Relaxed structures from a DFT study of these cases:
- a single Rh adatom on bare ZrN(100)
- a 2-atom Rh cluster on bare ZrN(100)
- a 3-atom Rh cluster on bare ZrN(100)
- a 4-atom Rh cluster on bare ZrN(100)
- a 5-atom Rh cluster on bare ZrN(100)
- a 6-atom Rh cluster on bare ZrN(100)

They can include metastable forms and reference structures, such as a clean host or a free molecule. Learned potentials proposed many of the starting structures, and made any amorphous part.

A slab (N52Rh2Zr52, net moment 1.4 μB), relaxed in PBEsol with the first 52 atoms held:
106
Lattice="11.6696 0 0 0 11.6696 0 0 0 25.4" pbc="T T F"
N 0 0 2
Zr 2.244 0.449 2
N 4.488 0.898 2
Zr 6.732 1.346 2
N 8.977 1.795 2
Zr 11.221 2.244 2
N 1.795 2.693 2
Zr 4.04 3.142 2
N 6.284 3.591 2
Zr 8.528 4.04 2
N 10.772 4.488 2
Zr 1.346 4.937 2
N 3.591 5.386 2
Zr 5.835 5.835 2
N 8.079 6.284 2
Zr 10.323 6.732 2
N 0.898 7.181 2
Zr 3.142 7.63 2
N 5.386 8.079 2
Zr 7.63 8.528 2
N 9.874 8.977 2
Zr 0.449 9.425 2
N 2.693 9.874 2
Zr 4.937 10.323 2
N 7.181 10.772 2
Zr 9.425 11.221 2
Zr 0 0 4.289
N 2.244 0.449 4.289
Zr 4.488 0.898 4.289
N 6.732 1.346 4.289
Zr 8.977 1.795 4.289
N 11.221 2.244 4.289
Zr 1.795 2.693 4.289
N 4.04 3.142 4.289
Zr 6.284 3.591 4.289
N 8.528 4.04 4.289
Zr 10.772 4.488 4.289
N 1.346 4.937 4.289
Zr 3.591 5.386 4.289
N 5.835 5.835 4.289
Zr 8.079 6.284 4.289
N 10.323 6.732 4.289
Zr 0.898 7.181 4.289
N 3.142 7.63 4.289
Zr 5.386 8.079 4.289
N 7.63 8.528 4.289
Zr 9.874 8.977 4.289
N 0.449 9.425 4.289
Zr 2.693 9.874 4.289
N 4.937 10.323 4.289
Zr 7.181 10.772 4.289
N 9.425 11.221 4.289
Zr 5.84 5.841 6.55
Zr 10.316 6.737 6.55
Zr 7.63 8.528 6.536
Zr 4.944 10.319 6.55
Zr 9.421 11.214 6.55
Zr 2.243 0.449 6.557
N 4.491 0.893 6.585
Zr 6.733 1.346 6.552
N 8.978 1.791 6.586
Zr 11.221 2.245 6.557
N 1.795 2.693 6.577
Zr 4.039 3.141 6.557
N 6.283 3.595 6.586
Zr 8.527 4.04 6.552
N 10.769 4.494 6.585
Zr 1.348 4.937 6.557
N 3.596 5.389 6.585
N 8.081 6.28 6.625
N 0.894 7.18 6.586
Zr 3.142 7.631 6.552
N 5.382 8.077 6.625
N 9.878 8.978 6.625
Zr 0.448 9.424 6.551
N 2.697 9.875 6.586
N 7.179 10.776 6.625
N 11.664 11.667 6.585
N 7.629 8.526 8.601
Zr 0.006 0.009 8.732
Zr 4.479 0.904 8.732
Zr 8.98 1.801 8.731
Zr 1.795 2.693 8.733
Zr 6.28 3.585 8.731
Zr 10.781 4.482 8.732
Zr 3.585 5.377 8.732
Zr 0.903 7.178 8.731
Zr 2.687 9.878 8.731
N 5.826 5.818 8.833
Zr 8.079 6.287 8.834
N 10.34 6.723 8.832
Zr 5.389 8.079 8.834
Zr 9.872 8.977 8.835
N 4.92 10.332 8.832
Zr 7.181 10.77 8.835
N 9.434 11.238 8.832
N 2.247 0.448 8.883
N 6.735 1.334 8.878
N 11.22 2.242 8.883
N 4.04 3.144 8.883
N 8.525 4.052 8.878
N 1.344 4.938 8.883
N 3.154 7.633 8.878
N 0.436 9.423 8.878
Rh 7.636 8.537 10.579
Rh 7.665 8.593 12.85

A slab (N52Rh3Zr52, net moment 0.5 μB), relaxed in r2SCAN+rVV10 with the first 52 atoms held:
107
Lattice="11.6696 0 0 0 11.6696 0 0 0 25.4" pbc="T T F"
N 0 0 2
Zr 2.244 0.449 2
N 4.488 0.898 2
Zr 6.732 1.346 2
N 8.977 1.795 2
Zr 11.221 2.244 2
N 1.795 2.693 2
Zr 4.04 3.142 2
N 6.284 3.591 2
Zr 8.528 4.04 2
N 10.772 4.488 2
Zr 1.346 4.937 2
N 3.591 5.386 2
Zr 5.835 5.835 2
N 8.079 6.284 2
Zr 10.323 6.732 2
N 0.898 7.181 2
Zr 3.142 7.63 2
N 5.386 8.079 2
Zr 7.63 8.528 2
N 9.874 8.977 2
Zr 0.449 9.425 2
N 2.693 9.874 2
Zr 4.937 10.323 2
N 7.181 10.772 2
Zr 9.425 11.221 2
Zr 0 0 4.289
N 2.244 0.449 4.289
Zr 4.488 0.898 4.289
N 6.732 1.346 4.289
Zr 8.977 1.795 4.289
N 11.221 2.244 4.289
Zr 1.795 2.693 4.289
N 4.04 3.142 4.289
Zr 6.284 3.591 4.289
N 8.528 4.04 4.289
Zr 10.772 4.488 4.289
N 1.346 4.937 4.289
Zr 3.591 5.386 4.289
N 5.835 5.835 4.289
Zr 8.079 6.284 4.289
N 10.323 6.732 4.289
Zr 0.898 7.181 4.289
N 3.142 7.63 4.289
Zr 5.386 8.079 4.289
N 7.63 8.528 4.289
Zr 9.874 8.977 4.289
N 0.449 9.425 4.289
Zr 2.693 9.874 4.289
N 4.937 10.323 4.289
Zr 7.181 10.772 4.289
N 9.425 11.221 4.289
Zr 2.248 0.444 6.577
N 4.488 0.898 6.599
Zr 6.728 1.351 6.576
Zr 11.215 2.246 6.562
N 1.792 2.694 6.612
Zr 4.046 3.135 6.577
N 6.293 3.595 6.642
Zr 8.54 4.058 6.571
Zr 1.342 4.94 6.55
N 3.591 5.387 6.618
Zr 5.843 5.83 6.564
Zr 10.323 6.732 6.564
Zr 3.134 7.635 6.564
N 5.386 8.078 6.618
Zr 7.635 8.525 6.55
Zr 0.436 9.406 6.571
N 2.683 9.87 6.642
Zr 4.931 10.329 6.578
N 7.184 10.771 6.612
Zr 9.431 11.219 6.562
N 8.978 1.798 6.66
N 10.78 4.483 6.666
N 8.073 6.288 6.662
N 0.904 7.177 6.662
N 9.866 8.982 6.666
N 11.668 11.667 6.661
N 8.496 3.993 8.716
N 10.323 6.732 8.68
N 0.481 9.472 8.716
Zr 0.019 0.018 8.848
Zr 4.488 0.898 8.779
Zr 8.958 1.777 8.848
Zr 1.828 2.687 8.772
Zr 6.263 3.573 8.84
Zr 3.607 5.375 8.773
Zr 5.369 8.09 8.773
Zr 2.713 9.892 8.84
Zr 7.149 10.778 8.772
N 2.243 0.45 8.908
N 6.734 1.345 8.908
N 11.233 2.241 8.884
N 4.047 3.141 8.942
Zr 10.811 4.469 8.932
N 1.355 4.933 8.87
N 5.834 5.847 8.887
Zr 8.046 6.31 8.93
Zr 0.931 7.155 8.93
N 3.142 7.618 8.887
N 7.622 8.532 8.87
Zr 9.835 8.996 8.932
N 4.93 10.324 8.943
N 9.413 11.224 8.884
Rh 8.786 4.423 10.637
Rh 0.19 9.042 10.637
Rh 10.323 6.733 10.669

A slab (N52Rh3Zr52, net moment 1.1 μB), relaxed in r2SCAN+rVV10 with the first 52 atoms held:
107
Lattice="11.6696 0 0 0 11.6696 0 0 0 25.4" pbc="T T F"
N 0 0 2
Zr 2.244 0.449 2
N 4.488 0.898 2
Zr 6.732 1.346 2
N 8.977 1.795 2
Zr 11.221 2.244 2
N 1.795 2.693 2
Zr 4.04 3.142 2
N 6.284 3.591 2
Zr 8.528 4.04 2
N 10.772 4.488 2
Zr 1.346 4.937 2
N 3.591 5.386 2
Zr 5.835 5.835 2
N 8.079 6.284 2
Zr 10.323 6.732 2
N 0.898 7.181 2
Zr 3.142 7.63 2
N 5.386 8.079 2
Zr 7.63 8.528 2
N 9.874 8.977 2
Zr 0.449 9.425 2
N 2.693 9.874 2
Zr 4.937 10.323 2
N 7.181 10.772 2
Zr 9.425 11.221 2
Zr 0 0 4.289
N 2.244 0.449 4.289
Zr 4.488 0.898 4.289
N 6.732 1.346 4.289
Zr 8.977 1.795 4.289
N 11.221 2.244 4.289
Zr 1.795 2.693 4.289
N 4.04 3.142 4.289
Zr 6.284 3.591 4.289
N 8.528 4.04 4.289
Zr 10.772 4.488 4.289
N 1.346 4.937 4.289
Zr 3.591 5.386 4.289
N 5.835 5.835 4.289
Zr 8.079 6.284 4.289
N 10.323 6.732 4.289
Zr 0.898 7.181 4.289
N 3.142 7.63 4.289
Zr 5.386 8.079 4.289
N 7.63 8.528 4.289
Zr 9.874 8.977 4.289
N 0.449 9.425 4.289
Zr 2.693 9.874 4.289
N 4.937 10.323 4.289
Zr 7.181 10.772 4.289
N 9.425 11.221 4.289
N 11.664 0.005 6.614
Zr 2.248 0.446 6.572
Zr 6.74 1.357 6.559
Zr 11.215 2.25 6.561
N 1.795 2.693 6.629
Zr 4.045 3.136 6.562
Zr 8.521 4.028 6.559
Zr 1.342 4.939 6.573
N 3.597 5.381 6.614
Zr 5.845 5.832 6.561
Zr 10.319 6.726 6.57
N 0.888 7.177 6.605
Zr 3.137 7.632 6.585
N 5.388 8.079 6.624
Zr 7.63 8.529 6.566
N 9.873 8.977 6.625
Zr 0.454 9.423 6.585
N 2.703 9.879 6.604
Zr 4.942 10.33 6.57
Zr 9.414 11.224 6.56
N 4.489 0.897 6.668
N 8.987 1.789 6.661
N 6.274 3.597 6.663
N 10.771 4.489 6.67
N 8.079 6.286 6.671
N 7.181 10.77 6.672
N 6.706 1.308 8.648
N 8.55 4.082 8.649
Zr 1.795 2.693 8.782
Zr 3.572 5.4 8.772
Zr 0.905 7.19 8.778
Zr 5.373 8.076 8.781
Zr 9.888 8.98 8.781
Zr 2.685 9.865 8.778
Zr 0.02 11.655 8.772
N 2.26 0.453 8.925
Zr 4.494 0.889 8.89
Zr 8.996 1.783 8.946
N 11.227 2.232 8.869
N 4.035 3.153 8.871
Zr 6.265 3.603 8.944
Zr 10.765 4.496 8.894
N 1.33 4.932 8.926
N 5.82 5.832 8.871
Zr 8.087 6.28 8.892
N 10.325 6.742 8.874
N 3.145 7.633 8.941
N 7.63 8.529 8.916
N 0.445 9.422 8.941
N 4.935 10.313 8.874
Zr 7.173 10.777 8.896
N 9.442 11.222 8.868
Rh 6.871 1.526 10.638
Rh 8.412 3.844 10.638
Rh 7.692 2.651 12.659

A slab (N52Rh3Zr52, net moment 0.5 μB), relaxed in RPBE with the first 52 atoms held:
107
Lattice="11.6696 0 0 0 11.6696 0 0 0 25.4" pbc="T T F"
N 0 0 2
Zr 2.244 0.449 2
N 4.488 0.898 2
Zr 6.732 1.346 2
N 8.977 1.795 2
Zr 11.221 2.244 2
N 1.795 2.693 2
Zr 4.04 3.142 2
N 6.284 3.591 2
Zr 8.528 4.04 2
N 10.772 4.488 2
Zr 1.346 4.937 2
N 3.591 5.386 2
Zr 5.835 5.835 2
N 8.079 6.284 2
Zr 10.323 6.732 2
N 0.898 7.181 2
Zr 3.142 7.63 2
N 5.386 8.079 2
Zr 7.63 8.528 2
N 9.874 8.977 2
Zr 0.449 9.425 2
N 2.693 9.874 2
Zr 4.937 10.323 2
N 7.181 10.772 2
Zr 9.425 11.221 2
Zr 0 0 4.289
N 2.244 0.449 4.289
Zr 4.488 0.898 4.289
N 6.732 1.346 4.289
Zr 8.977 1.795 4.289
N 11.221 2.244 4.289
Zr 1.795 2.693 4.289
N 4.04 3.142 4.289
Zr 6.284 3.591 4.289
N 8.528 4.04 4.289
Zr 10.772 4.488 4.289
N 1.346 4.937 4.289
Zr 3.591 5.386 4.289
N 5.835 5.835 4.289
Zr 8.079 6.284 4.289
N 10.323 6.732 4.289
Zr 0.898 7.181 4.289
N 3.142 7.63 4.289
Zr 5.386 8.079 4.289
N 7.63 8.528 4.289
Zr 9.874 8.977 4.289
N 0.449 9.425 4.289
Zr 2.693 9.874 4.289
N 4.937 10.323 4.289
Zr 7.181 10.772 4.289
N 9.425 11.221 4.289
Zr 2.248 0.445 6.616
N 4.488 0.898 6.628
Zr 6.729 1.351 6.616
Zr 11.218 2.247 6.6
N 1.794 2.694 6.636
Zr 4.045 3.136 6.616
Zr 8.539 4.057 6.609
Zr 1.344 4.939 6.588
N 3.591 5.387 6.64
Zr 5.842 5.832 6.603
Zr 10.323 6.732 6.607
Zr 3.135 7.633 6.603
N 5.385 8.078 6.64
Zr 7.632 8.526 6.588
Zr 0.438 9.408 6.609
Zr 4.932 10.328 6.616
N 7.183 10.771 6.636
Zr 9.428 11.218 6.6
N 8.979 1.799 6.687
N 6.294 3.595 6.671
N 10.779 4.485 6.703
N 8.076 6.288 6.699
N 0.9 7.177 6.699
N 9.868 8.98 6.703
N 2.682 9.87 6.671
N 11.667 11.665 6.687
Zr 4.488 0.898 8.834
Zr 1.829 2.686 8.824
N 8.5 3.998 8.786
Zr 3.609 5.375 8.824
N 10.323 6.732 8.768
Zr 5.368 8.089 8.824
N 0.477 9.466 8.786
Zr 7.147 10.779 8.824
Zr 0.019 0.023 8.899
Zr 8.958 1.772 8.899
Zr 6.26 3.572 8.895
N 1.356 4.931 8.949
N 7.62 8.534 8.949
Zr 2.716 9.893 8.895
N 2.245 0.452 8.989
N 6.731 1.344 8.988
N 11.235 2.239 8.965
N 4.046 3.14 9.022
Zr 10.812 4.459 8.99
N 5.831 5.848 8.968
Zr 8.036 6.309 8.988
Zr 0.94 7.157 8.988
N 3.146 7.617 8.968
Zr 9.834 9.006 8.99
N 4.931 10.325 9.022
N 9.412 11.226 8.965
Rh 8.759 4.384 10.741
Rh 0.218 9.082 10.741
Rh 10.323 6.733 10.769

A slab (N52Rh3Zr52), relaxed in PBEsol with the first 52 atoms held:
107
Lattice="11.6696 0 0 0 11.6696 0 0 0 25.4" pbc="T T F"
N 0 0 2
Zr 2.244 0.449 2
N 4.488 0.898 2
Zr 6.732 1.346 2
N 8.977 1.795 2
Zr 11.221 2.244 2
N 1.795 2.693 2
Zr 4.04 3.142 2
N 6.284 3.591 2
Zr 8.528 4.04 2
N 10.772 4.488 2
Zr 1.346 4.937 2
N 3.591 5.386 2
Zr 5.835 5.835 2
N 8.079 6.284 2
Zr 10.323 6.732 2
N 0.898 7.181 2
Zr 3.142 7.63 2
N 5.386 8.079 2
Zr 7.63 8.528 2
N 9.874 8.977 2
Zr 0.449 9.425 2
N 2.693 9.874 2
Zr 4.937 10.323 2
N 7.181 10.772 2
Zr 9.425 11.221 2
Zr 0 0 4.289
N 2.244 0.449 4.289
Zr 4.488 0.898 4.289
N 6.732 1.346 4.289
Zr 8.977 1.795 4.289
N 11.221 2.244 4.289
Zr 1.795 2.693 4.289
N 4.04 3.142 4.289
Zr 6.284 3.591 4.289
N 8.528 4.04 4.289
Zr 10.772 4.488 4.289
N 1.346 4.937 4.289
Zr 3.591 5.386 4.289
N 5.835 5.835 4.289
Zr 8.079 6.284 4.289
N 10.323 6.732 4.289
Zr 0.898 7.181 4.289
N 3.142 7.63 4.289
Zr 5.386 8.079 4.289
N 7.63 8.528 4.289
Zr 9.874 8.977 4.289
N 0.449 9.425 4.289
Zr 2.693 9.874 4.289
N 4.937 10.323 4.289
Zr 7.181 10.772 4.289
N 9.425 11.221 4.289
Zr 11.217 2.244 6.543
Zr 1.346 4.938 6.531
Zr 5.841 5.831 6.544
Zr 3.136 7.635 6.544
Zr 7.631 8.527 6.531
Zr 9.429 11.221 6.543
Zr 2.247 0.444 6.555
N 4.488 0.898 6.573
Zr 6.729 1.352 6.555
N 8.978 1.799 6.618
N 1.796 2.692 6.58
Zr 4.047 3.135 6.552
N 6.291 3.595 6.608
Zr 8.538 4.057 6.559
N 10.78 4.483 6.631
N 3.593 5.385 6.582
N 8.073 6.288 6.628
Zr 10.323 6.732 6.551
N 0.903 7.177 6.628
N 5.384 8.08 6.582
N 9.867 8.982 6.631
Zr 0.439 9.408 6.559
N 2.686 9.871 6.608
Zr 4.93 10.33 6.552
N 7.181 10.773 6.58
N 11.668 11.666 6.618
Zr 4.488 0.898 8.732
Zr 1.827 2.684 8.724
N 8.489 3.985 8.702
Zr 3.609 5.375 8.723
N 10.323 6.733 8.672
Zr 5.368 8.09 8.724
N 0.488 9.481 8.703
Zr 7.15 10.781 8.724
Zr 0.018 0.023 8.784
Zr 8.959 1.773 8.784
Zr 6.261 3.573 8.781
N 1.362 4.927 8.836
N 7.615 8.539 8.836
Zr 2.716 9.892 8.781
N 2.247 0.45 8.873
N 6.73 1.346 8.873
N 11.237 2.239 8.852
N 4.045 3.137 8.893
Zr 10.824 4.454 8.861
N 5.828 5.848 8.854
Zr 8.027 6.318 8.859
Zr 0.95 7.147 8.859
N 3.149 7.617 8.853
Zr 9.822 9.011 8.86
N 4.932 10.328 8.893
N 9.409 11.226 8.852
Rh 8.823 4.48 10.579
Rh 10.323 6.732 10.605
Rh 0.154 8.983 10.579

A slab (N52Rh3Zr52, net moment 0.5 μB), relaxed in RPBE with the first 52 atoms held:
107
Lattice="11.6696 0 0 0 11.6696 0 0 0 25.4" pbc="T T F"
N 0 0 2
Zr 2.244 0.449 2
N 4.488 0.898 2
Zr 6.732 1.346 2
N 8.977 1.795 2
Zr 11.221 2.244 2
N 1.795 2.693 2
Zr 4.04 3.142 2
N 6.284 3.591 2
Zr 8.528 4.04 2
N 10.772 4.488 2
Zr 1.346 4.937 2
N 3.591 5.386 2
Zr 5.835 5.835 2
N 8.079 6.284 2
Zr 10.323 6.732 2
N 0.898 7.181 2
Zr 3.142 7.63 2
N 5.386 8.079 2
Zr 7.63 8.528 2
N 9.874 8.977 2
Zr 0.449 9.425 2
N 2.693 9.874 2
Zr 4.937 10.323 2
N 7.181 10.772 2
Zr 9.425 11.221 2
Zr 0 0 4.289
N 2.244 0.449 4.289
Zr 4.488 0.898 4.289
N 6.732 1.346 4.289
Zr 8.977 1.795 4.289
N 11.221 2.244 4.289
Zr 1.795 2.693 4.289
N 4.04 3.142 4.289
Zr 6.284 3.591 4.289
N 8.528 4.04 4.289
Zr 10.772 4.488 4.289
N 1.346 4.937 4.289
Zr 3.591 5.386 4.289
N 5.835 5.835 4.289
Zr 8.079 6.284 4.289
N 10.323 6.732 4.289
Zr 0.898 7.181 4.289
N 3.142 7.63 4.289
Zr 5.386 8.079 4.289
N 7.63 8.528 4.289
Zr 9.874 8.977 4.289
N 0.449 9.425 4.289
Zr 2.693 9.874 4.289
N 4.937 10.323 4.289
Zr 7.181 10.772 4.289
N 9.425 11.221 4.289
N 11.665 0.004 6.643
Zr 2.249 0.446 6.611
Zr 6.74 1.358 6.605
Zr 11.214 2.249 6.6
Zr 4.045 3.138 6.6
Zr 8.521 4.028 6.605
Zr 1.341 4.939 6.612
N 3.595 5.381 6.642
Zr 5.843 5.831 6.6
Zr 10.319 6.725 6.609
N 0.889 7.177 6.634
Zr 3.137 7.632 6.625
Zr 7.63 8.528 6.605
Zr 0.454 9.423 6.624
N 2.701 9.878 6.634
Zr 4.941 10.33 6.609
Zr 9.416 11.225 6.599
N 4.49 0.898 6.696
N 8.986 1.79 6.693
N 1.795 2.693 6.659
N 6.275 3.596 6.694
N 10.77 4.488 6.697
N 8.079 6.285 6.699
N 5.388 8.079 6.654
N 9.872 8.977 6.654
N 7.182 10.771 6.7
N 6.708 1.311 8.721
N 8.549 4.077 8.721
Zr 1.795 2.693 8.837
Zr 3.57 5.402 8.827
Zr 0.906 7.19 8.835
Zr 5.371 8.078 8.836
Zr 9.889 8.978 8.836
Zr 2.685 9.865 8.834
Zr 0.021 11.653 8.827
Zr 4.49 0.891 8.949
N 11.233 2.229 8.941
N 4.029 3.157 8.944
N 5.815 5.838 8.944
N 9.446 11.216 8.941
N 2.256 0.454 9.006
Zr 8.999 1.781 9.018
Zr 6.262 3.605 9.015
Zr 10.769 4.495 8.952
N 1.334 4.932 9.006
Zr 8.085 6.283 8.95
N 10.325 6.743 8.952
N 3.145 7.634 9.017
N 7.63 8.529 8.998
N 0.446 9.421 9.017
N 4.935 10.313 8.952
Zr 7.175 10.774 8.954
Rh 6.856 1.51 10.734
Rh 8.422 3.863 10.734
Rh 7.696 2.648 12.743

A slab (N52Rh3Zr52, net moment 0.1 μB), relaxed in PBEsol with the first 52 atoms held:
107
Lattice="11.6696 0 0 0 11.6696 0 0 0 25.4" pbc="T T F"
N 0 0 2
Zr 2.244 0.449 2
N 4.488 0.898 2
Zr 6.732 1.346 2
N 8.977 1.795 2
Zr 11.221 2.244 2
N 1.795 2.693 2
Zr 4.04 3.142 2
N 6.284 3.591 2
Zr 8.528 4.04 2
N 10.772 4.488 2
Zr 1.346 4.937 2
N 3.591 5.386 2
Zr 5.835 5.835 2
N 8.079 6.284 2
Zr 10.323 6.732 2
N 0.898 7.181 2
Zr 3.142 7.63 2
N 5.386 8.079 2
Zr 7.63 8.528 2
N 9.874 8.977 2
Zr 0.449 9.425 2
N 2.693 9.874 2
Zr 4.937 10.323 2
N 7.181 10.772 2
Zr 9.425 11.221 2
Zr 0 0 4.289
N 2.244 0.449 4.289
Zr 4.488 0.898 4.289
N 6.732 1.346 4.289
Zr 8.977 1.795 4.289
N 11.221 2.244 4.289
Zr 1.795 2.693 4.289
N 4.04 3.142 4.289
Zr 6.284 3.591 4.289
N 8.528 4.04 4.289
Zr 10.772 4.488 4.289
N 1.346 4.937 4.289
Zr 3.591 5.386 4.289
N 5.835 5.835 4.289
Zr 8.079 6.284 4.289
N 10.323 6.732 4.289
Zr 0.898 7.181 4.289
N 3.142 7.63 4.289
Zr 5.386 8.079 4.289
N 7.63 8.528 4.289
Zr 9.874 8.977 4.289
N 0.449 9.425 4.289
Zr 2.693 9.874 4.289
N 4.937 10.323 4.289
Zr 7.181 10.772 4.289
N 9.425 11.221 4.289
Zr 2.249 0.447 6.549
Zr 11.214 2.249 6.543
Zr 4.046 3.138 6.542
Zr 1.341 4.939 6.549
Zr 5.844 5.831 6.542
Zr 10.319 6.724 6.549
Zr 7.63 8.528 6.547
Zr 4.942 10.332 6.549
Zr 9.416 11.225 6.542
N 11.666 0.003 6.586
N 4.489 0.898 6.628
Zr 6.741 1.359 6.552
N 8.988 1.788 6.625
N 1.795 2.693 6.598
N 6.273 3.598 6.626
Zr 8.52 4.026 6.552
N 10.772 4.488 6.629
N 3.594 5.383 6.586
N 8.079 6.286 6.629
N 0.89 7.177 6.578
Zr 3.137 7.633 6.558
N 5.387 8.08 6.594
N 9.873 8.976 6.595
Zr 0.454 9.422 6.557
N 2.7 9.878 6.578
N 7.181 10.77 6.63
N 6.703 1.306 8.628
N 8.552 4.084 8.628
Zr 1.795 2.693 8.735
Zr 3.571 5.402 8.726
Zr 0.904 7.19 8.731
Zr 5.372 8.079 8.734
Zr 9.888 8.977 8.734
Zr 2.686 9.865 8.731
Zr 0.02 11.653 8.727
Zr 4.49 0.893 8.833
N 11.238 2.228 8.832
N 4.024 3.158 8.834
Zr 10.769 4.494 8.835
N 5.811 5.841 8.834
Zr 8.083 6.283 8.834
N 10.327 6.744 8.842
N 4.933 10.312 8.842
Zr 7.176 10.774 8.836
N 9.45 11.213 8.832
N 2.255 0.452 8.879
Zr 9.005 1.777 8.895
Zr 6.256 3.609 8.891
N 1.335 4.934 8.88
N 3.143 7.635 8.888
N 7.63 8.529 8.876
N 0.447 9.421 8.888
Rh 6.866 1.523 10.571
Rh 8.414 3.849 10.572
Rh 7.737 2.622 12.507

A slab (N52Rh4Zr52, net moment 0.5 μB), relaxed in r2SCAN+rVV10 with the first 52 atoms held:
108
Lattice="11.6696 0 0 0 11.6696 0 0 0 25.4" pbc="T T F"
N 0 0 2
Zr 2.244 0.449 2
N 4.488 0.898 2
Zr 6.732 1.346 2
N 8.977 1.795 2
Zr 11.221 2.244 2
N 1.795 2.693 2
Zr 4.04 3.142 2
N 6.284 3.591 2
Zr 8.528 4.04 2
N 10.772 4.488 2
Zr 1.346 4.937 2
N 3.591 5.386 2
Zr 5.835 5.835 2
N 8.079 6.284 2
Zr 10.323 6.732 2
N 0.898 7.181 2
Zr 3.142 7.63 2
N 5.386 8.079 2
Zr 7.63 8.528 2
N 9.874 8.977 2
Zr 0.449 9.425 2
N 2.693 9.874 2
Zr 4.937 10.323 2
N 7.181 10.772 2
Zr 9.425 11.221 2
Zr 0 0 4.289
N 2.244 0.449 4.289
Zr 4.488 0.898 4.289
N 6.732 1.346 4.289
Zr 8.977 1.795 4.289
N 11.221 2.244 4.289
Zr 1.795 2.693 4.289
N 4.04 3.142 4.289
Zr 6.284 3.591 4.289
N 8.528 4.04 4.289
Zr 10.772 4.488 4.289
N 1.346 4.937 4.289
Zr 3.591 5.386 4.289
N 5.835 5.835 4.289
Zr 8.079 6.284 4.289
N 10.323 6.732 4.289
Zr 0.898 7.181 4.289
N 3.142 7.63 4.289
Zr 5.386 8.079 4.289
N 7.63 8.528 4.289
Zr 9.874 8.977 4.289
N 0.449 9.425 4.289
Zr 2.693 9.874 4.289
N 4.937 10.323 4.289
Zr 7.181 10.772 4.289
N 9.425 11.221 4.289
Zr 6.731 1.351 6.55
Zr 4.044 3.144 6.55
Zr 8.523 4.038 6.55
Zr 5.837 5.83 6.55
N 0.001 0.01 6.615
Zr 2.25 0.452 6.566
Zr 11.217 2.248 6.565
N 6.284 3.591 6.625
Zr 1.35 4.934 6.565
Zr 10.317 6.729 6.566
N 0.897 7.171 6.615
Zr 3.145 7.624 6.566
Zr 7.627 8.524 6.565
N 9.864 8.978 6.615
Zr 0.449 9.425 6.589
N 2.703 9.873 6.615
Zr 4.941 10.327 6.565
Zr 9.422 11.226 6.566
N 4.487 0.892 6.681
N 8.983 1.794 6.681
N 1.792 2.692 6.67
N 10.775 4.489 6.67
N 3.585 5.387 6.681
N 8.08 6.29 6.681
N 5.385 8.082 6.67
N 7.182 10.769 6.671
N 6.742 1.321 8.679
N 4.014 3.132 8.679
N 8.553 4.05 8.679
N 5.824 5.86 8.679
Zr 0.886 7.203 8.778
Zr 9.896 8.988 8.778
Zr 2.671 9.862 8.778
Zr 0.012 11.648 8.778
N 2.25 0.436 8.89
Zr 4.474 0.873 8.949
Zr 9.002 1.781 8.949
N 11.234 2.236 8.889
Zr 1.797 2.686 8.874
Zr 6.284 3.591 8.902
Zr 10.77 4.495 8.875
N 1.334 4.946 8.889
Zr 3.566 5.4 8.949
Zr 8.093 6.308 8.949
N 10.317 6.745 8.89
N 3.129 7.624 8.891
Zr 5.379 8.077 8.874
N 7.639 8.541 8.889
N 4.929 10.31 8.889
Zr 7.188 10.774 8.875
N 9.439 11.227 8.89
N 0.449 9.425 8.951
Rh 6.69 1.549 10.638
Rh 4.245 3.185 10.638
Rh 8.325 3.994 10.638
Rh 5.882 5.631 10.638
